Relaxed surfaces of BaSrV4N8 (P-31m)

Miller indices refer to the conventional cell with roughly a = 5.5 Å, c = 8.1 Å. A slab's termination, or an adsorbate's site, needn't be the most stable one. Unless it was free, the lattice is the bulk crystal's, which may come from another functional.

A (0001) slab (4 Ba, 32 N, 4 Sr and 16 V atoms), relaxed in r2SCAN:
56
Lattice="5.4408 0 0 0 9.4237 0 0 0 31.9195" pbc="T T F"
Ba 2.571 4.712 8.028
N 3.937 2.351 8.462
N 3.937 7.073 8.462
V 2.79 1.705 9.722
V 5.019 2.998 9.736
V 5.019 6.425 9.736
V 2.79 7.719 9.722
N 2.316 0 9.85
N 1.408 2.844 9.755
N 4.518 4.712 9.816
N 1.408 6.579 9.755
N 4.05 2.157 10.953
N 4.05 7.267 10.953
Sr 5.375 0 11.913
Sr 2.816 4.712 11.938
N 0.697 4.712 13.592
N 3.448 0 13.696
N 0.982 1.721 13.652
N 0.982 7.703 13.652
N 3.686 3.021 13.775
N 3.686 6.403 13.775
V 2.7 1.571 14.189
V 5.437 3.149 14.169
V 5.437 6.275 14.169
V 2.7 7.853 14.189
Ba 5.432 0 15.947
N 0.059 3.173 15.948
N 0.059 6.251 15.948
N 2.661 1.539 15.972
Ba 2.73 4.712 15.972
N 2.661 7.885 15.972
V 0.02 3.141 17.731
V 0.02 6.283 17.731
V 2.724 1.563 17.75
V 2.724 7.861 17.75
N 4.476 1.691 18.145
N 4.476 7.733 18.145
N 4.713 4.712 18.224
N 2.023 0 18.327
N 1.738 2.991 18.267
N 1.738 6.433 18.267
Sr 5.345 0 19.982
Sr 2.786 4.712 20.006
N 4.111 2.555 20.966
N 4.111 6.869 20.966
N 3.643 0 22.103
N 0.404 4.712 22.07
V 3.142 1.714 22.184
N 1.312 1.868 22.164
V 5.371 3.007 22.198
V 5.371 6.417 22.198
N 1.312 7.556 22.164
V 3.142 7.71 22.184
N 4.224 2.361 23.457
N 4.224 7.062 23.457
Ba 0.15 0 23.892

A (0001) slab (2 Ba, 16 N, 2 Sr and 8 V atoms), relaxed in r2SCAN with the first 11 atoms held:
28
Lattice="5.4408 0 0 -2.7204 4.7119 0 0 0 30.1728" pbc="T T F"
V 2.72 1.571 13.712
V 0 3.141 13.712
N 1.995 0 14.213
N -0.998 1.728 14.213
N 1.723 2.984 14.213
Sr 0 0 15.96
N 3.445 0 17.706
N 0.998 1.728 17.706
N -1.723 2.984 17.706
V 2.72 1.571 18.208
V 0 3.141 18.208
Sr 0 0 8.212
N 3.432 0 9.578
N 1.004 1.739 9.578
N -1.716 2.972 9.578
V 2.72 1.571 10.143
V 0 3.141 10.143
N 2.72 1.571 11.9
N 0 3.141 11.9
Ba 0 0 12.009
N 2.72 1.571 19.957
N 0 3.141 19.957
Ba 0 0 20.103
V 2.72 1.571 21.777
V 0 3.141 21.777
N 2.04 0 22.229
N -1.02 1.766 22.229
N 1.701 2.945 22.229
